Relaxed surfaces of Li2CoSi4O10 (P212121)

Miller indices refer to the conventional cell with roughly a = 7.0 Å, b = 9.6 Å, c = 14.5 Å. A slab's termination, or an adsorbate's site, needn't be the most stable one. Unless it was free, the lattice is the bulk crystal's, which may come from another functional.

A (001) slab (4 Co, 8 Li, 40 O and 16 Si atoms, net moment 12 μB), relaxed in r2SCAN+U with the first 38 atoms held:
68
Lattice="6.8681 0 0 0 9.433 0 0 0 28.2241" pbc="T T F"
O 2.498 4.653 10.321
Li 3.169 8.717 10.422
Li 6.603 5.432 10.709
O 5.932 0.063 10.809
O 3.334 7.054 11.255
Si 3.301 5.477 11.442
O 4.831 4.878 11.568
O 5.241 2.334 11.905
O 3.618 0.253 12.108
Si 5.151 0.731 12.057
O 0.214 4.138 12.437
Si 5.487 3.765 12.6
O 2.567 5.204 12.875
Co 3.299 7.885 13.041
Li 2.201 0.978 13.284
O 5.968 0.287 13.396
Si 1.444 4.204 13.517
O 2.091 2.784 13.891
O 4.999 3.922 14.1
O 1.869 8.639 14.124
O 4.777 7.501 14.333
Si 5.424 8.921 14.707
O 0.9 5.004 14.828
Li 4.667 5.695 14.94
Co 3.569 3.169 15.183
O 4.301 0.488 15.349
Si 1.381 8.481 15.624
O 6.654 8.855 15.787
O 3.25 4.969 16.116
Si 1.718 5.447 16.167
O 1.627 7.051 16.319
O 2.037 0.161 16.656
Si 3.567 0.76 16.782
O 3.534 2.338 16.969
O 0.936 4.78 17.415
Li 0.265 0.716 17.516
Li 3.699 4.001 17.802
O 4.37 9.37 17.903
O 2.949 0.737 7.135
O 5.266 2.084 7.778
O 2.262 5.381 7.78
Si 4.357 0.866 8.05
Li 5.881 3.645 8.12
Co 0.851 6.504 8.214
O 5.191 8.909 8.321
Si 2.064 1.219 8.437
O 1.748 2.786 8.457
O 0.805 0.315 8.816
Si 1.745 4.334 8.898
O 0.168 4.727 9.062
O 3.343 0.938 9.444
Si 6.415 8.891 9.401
O 0.053 7.389 9.618
O 6.811 2.674 18.603
Si 0.453 4.175 18.823
O 3.525 5.654 18.782
O 6.699 0.012 19.165
Si 5.121 9.052 19.327
O 6.064 5.034 19.41
Si 4.804 5.936 19.789
O 5.118 7.503 19.768
O 1.678 4.19 19.902
Co 6.013 1.79 20.008
Li 0.982 8.358 20.109
Si 2.511 5.581 20.175
O 4.601 0.667 20.442
O 1.601 6.798 20.447
O 3.919 5.453 21.091

A (001) slab (4 Co, 8 Li, 40 O and 16 Si atoms, net moment 12 μB), relaxed in r2SCAN+U with the first 38 atoms held:
68
Lattice="6.8681 0 0 0 9.433 0 0 0 28.2241" pbc="T T F"
O 2.498 4.653 9.071
Li 3.169 8.717 9.172
Li 6.603 5.432 9.459
O 5.932 0.063 9.559
O 3.334 7.054 10.005
Si 3.301 5.477 10.192
O 4.831 4.878 10.318
O 5.241 2.334 10.655
Si 5.151 0.731 10.807
O 3.618 0.253 10.858
O 0.214 4.138 11.187
Si 5.487 3.765 11.35
O 2.567 5.204 11.625
Co 3.299 7.885 11.791
Li 2.201 0.978 12.034
O 5.968 0.287 12.146
Si 1.444 4.204 12.267
O 2.091 2.784 12.641
O 4.999 3.922 12.85
O 1.869 8.639 12.874
O 4.777 7.501 13.083
Si 5.424 8.921 13.457
O 0.9 5.004 13.578
Li 4.667 5.695 13.69
Co 3.569 3.169 13.933
O 4.301 0.488 14.099
Si 1.381 8.481 14.374
O 6.654 8.855 14.537
O 3.25 4.969 14.866
Si 1.718 5.447 14.917
O 1.627 7.051 15.069
O 2.037 0.161 15.406
Si 3.567 0.76 15.532
O 3.534 2.338 15.719
O 0.936 4.78 16.165
Li 0.265 0.716 16.266
Li 3.699 4.001 16.552
O 4.37 9.37 16.653
O 2.955 0.712 5.884
O 5.276 2.053 6.499
O 2.261 5.392 6.536
Si 4.371 0.835 6.789
Li 5.881 3.586 6.936
Co 0.761 6.449 6.946
O 5.216 8.885 7.064
Si 2.079 1.201 7.191
O 1.766 2.772 7.213
O 0.823 0.297 7.582
Si 1.762 4.328 7.639
O 0.173 4.71 7.812
O 3.367 0.922 8.188
Si 6.428 8.871 8.165
O 0.045 7.367 8.404
O 6.818 2.652 17.319
O 3.495 5.646 17.538
Si 0.436 4.155 17.558
O 6.69 9.431 17.918
O 6.04 5.017 18.132
Si 5.101 9.048 18.087
Si 4.786 5.921 18.533
O 5.106 7.491 18.518
O 1.647 4.171 18.659
Co 6.098 1.739 18.778
Li 0.939 8.284 18.816
Si 2.494 5.552 18.938
O 4.598 0.678 19.188
O 1.592 6.768 19.24
O 3.913 5.423 19.839

A (001) slab (4 Co, 8 Li, 40 O and 16 Si atoms, net moment 12 μB), relaxed in r2SCAN+U with the first 20 atoms held:
68
Lattice="6.8681 0 0 0 9.433 0 0 0 28.2241" pbc="T T F"
O 2.955 0.712 5.885
O 5.276 2.053 6.5
O 2.261 5.392 6.537
Si 4.371 0.835 6.789
Li 5.881 3.586 6.936
Co 0.761 6.449 6.947
O 5.216 8.885 7.065
Si 2.079 1.201 7.191
O 1.766 2.772 7.214
O 0.823 0.297 7.582
Si 1.762 4.328 7.64
O 0.173 4.71 7.813
O 3.367 0.922 8.188
Si 6.428 8.871 8.165
O 0.045 7.367 8.405
O 2.498 4.653 9.072
Li 3.169 8.717 9.172
Li 6.603 5.432 9.459
O 5.932 0.063 9.56
O 3.334 7.054 10.006
Si 3.297 5.475 10.204
O 4.826 4.871 10.349
O 5.277 2.327 10.698
Si 5.15 0.72 10.817
O 3.619 0.258 10.902
O 0.202 4.17 11.247
Si 5.482 3.761 11.392
O 2.557 5.21 11.638
Co 3.286 7.901 11.791
Li 2.21 1.04 12
O 5.963 0.234 12.147
Si 1.432 4.242 12.326
O 2.058 2.814 12.718
O 1.887 8.767 12.81
O 4.975 3.894 12.89
O 4.754 7.427 13.039
Si 5.455 8.814 13.441
O 0.894 5.072 13.627
Li 4.639 5.66 13.736
Co 3.574 3.101 13.99
O 4.396 0.376 14.19
Si 1.437 8.546 14.312
O 6.694 8.639 14.473
O 3.198 4.854 14.907
Si 1.756 5.554 14.928
O 1.942 7.153 14.94
O 2.044 0.275 15.334
Si 3.635 0.671 15.59
O 3.69 2.257 15.807
O 0.857 5.192 16.238
Li 0.809 1.463 16.285
Li 3.765 4.02 16.58
O 4.199 9.149 16.773
O 6.755 0.334 17.399
O 4.365 5.735 17.382
O 0.443 2.929 17.46
Si 0.861 4.449 17.673
Li 0.953 8.237 17.853
Si 5.333 9.166 17.941
O 2.358 4.461 18.324
O 2.138 7.116 18.423
O 5.853 7.671 18.394
Si 3.098 5.918 18.54
Co 6.344 1.864 18.639
Si 5.417 6.133 18.591
O 6.679 5.158 18.697
O 4.956 0.732 19.149
O 4.262 5.944 19.739

A (001) slab with H added as an adsorbate (4 Co, 1 H, 8 Li, 40 O and 16 Si atoms, net moment 11 μB), relaxed in r2SCAN+U with the first 20 atoms held:
69
Lattice="6.8681 0 0 0 9.433 0 0 0 28.2241" pbc="T T F"
O 2.955 0.712 5.885
O 5.276 2.053 6.5
O 2.261 5.392 6.537
Si 4.371 0.835 6.789
Li 5.881 3.586 6.936
Co 0.761 6.449 6.947
O 5.216 8.885 7.065
Si 2.079 1.201 7.191
O 1.766 2.772 7.214
O 0.823 0.297 7.582
Si 1.762 4.328 7.64
O 0.173 4.71 7.813
O 3.367 0.922 8.188
Si 6.428 8.871 8.165
O 0.045 7.367 8.405
O 2.498 4.653 9.072
Li 3.169 8.717 9.172
Li 6.603 5.432 9.459
O 5.932 0.063 9.56
O 3.334 7.054 10.006
Si 3.284 5.475 10.216
O 4.808 4.858 10.364
O 5.331 2.326 10.735
Si 5.174 0.719 10.83
O 3.637 0.277 10.908
O 0.185 4.234 11.315
Si 5.479 3.772 11.42
O 2.54 5.237 11.659
Co 3.308 7.905 11.774
Li 2.215 1.045 11.997
O 5.993 0.195 12.14
Si 1.429 4.272 12.378
O 2.047 2.83 12.72
O 1.899 8.747 12.771
O 4.951 3.902 12.91
O 4.755 7.391 13.009
Si 5.482 8.762 13.424
O 0.938 5.065 13.734
Li 4.622 5.652 13.721
Co 3.552 3.096 13.994
O 4.447 0.333 14.183
Si 1.469 8.541 14.277
O 6.727 8.497 14.421
O 3.245 4.848 14.981
Si 1.823 5.58 15.01
O 2.021 7.184 14.977
O 2.064 0.295 15.258
Si 3.659 0.645 15.566
O 3.698 2.236 15.765
Li 0.884 1.451 16.375
O 0.972 5.391 16.411
Li 3.952 3.919 16.562
O 4.166 9.127 16.768
O 6.809 0.149 17.128
Li 0.758 7.926 17.251
O 0.402 2.987 17.357
O 4.196 5.72 17.495
Si 0.764 4.46 17.745
Si 5.427 9.236 17.849
O 5.829 7.663 18.309
Co 6.062 2.084 18.514
O 2.148 4.576 18.623
Si 5.332 6.198 18.629
O 2.105 7.246 18.554
O 6.548 5.186 18.721
Si 3.035 5.899 18.682
H 2.482 8.025 18.987
O 4.966 0.683 19.097
O 4.188 6.114 19.829

A (001) slab with H added as an adsorbate (4 Co, 1 H, 8 Li, 40 O and 16 Si atoms, net moment 11 μB), relaxed in r2SCAN+U with the first 20 atoms held:
69
Lattice="6.8681 0 0 0 9.433 0 0 0 28.2241" pbc="T T F"
O 2.955 0.712 5.885
O 5.276 2.053 6.5
O 2.261 5.392 6.537
Si 4.371 0.835 6.789
Li 5.881 3.586 6.936
Co 0.761 6.449 6.947
O 5.216 8.885 7.065
Si 2.079 1.201 7.191
O 1.766 2.772 7.214
O 0.823 0.297 7.582
Si 1.762 4.328 7.64
O 0.173 4.71 7.813
O 3.367 0.922 8.188
Si 6.428 8.871 8.165
O 0.045 7.367 8.405
O 2.498 4.653 9.072
Li 3.169 8.717 9.172
Li 6.603 5.432 9.459
O 5.932 0.063 9.56
O 3.334 7.054 10.006
Si 3.294 5.475 10.206
O 4.82 4.866 10.349
O 5.293 2.324 10.704
Si 5.153 0.718 10.821
O 3.62 0.263 10.897
O 0.197 4.188 11.256
Si 5.481 3.763 11.394
O 2.552 5.219 11.641
Co 3.282 7.905 11.784
Li 2.202 1.054 11.973
O 5.952 0.225 12.157
Si 1.43 4.251 12.332
O 2.053 2.818 12.705
O 1.885 8.79 12.789
O 4.969 3.89 12.89
O 4.754 7.401 13.013
Si 5.46 8.777 13.437
O 0.902 5.07 13.647
Li 4.637 5.646 13.733
Co 3.561 3.1 13.982
O 4.41 0.314 14.228
Si 1.449 8.541 14.289
O 6.705 8.573 14.456
O 3.208 4.84 14.917
Si 1.779 5.566 14.936
O 2.011 7.161 14.896
O 2.031 0.271 15.325
Si 3.617 0.665 15.589
O 3.683 2.247 15.785
Li 0.745 1.423 16.292
O 0.889 5.299 16.27
Li 3.788 3.984 16.582
O 4.144 9.179 16.833
O 0.387 2.942 17.293
O 6.766 0.237 17.39
O 4.302 5.698 17.405
Si 0.826 4.419 17.635
Li 0.973 8.156 17.798
Si 5.38 9.085 17.873
O 2.296 4.432 18.355
O 5.807 7.602 18.396
Co 6.189 2.009 18.538
O 2.163 7.131 18.544
Si 3.055 5.872 18.589
Si 5.376 6.058 18.601
O 6.654 5.115 18.683
O 4.969 0.58 19.216
H 4.075 0.6 19.568
O 4.246 5.858 19.769
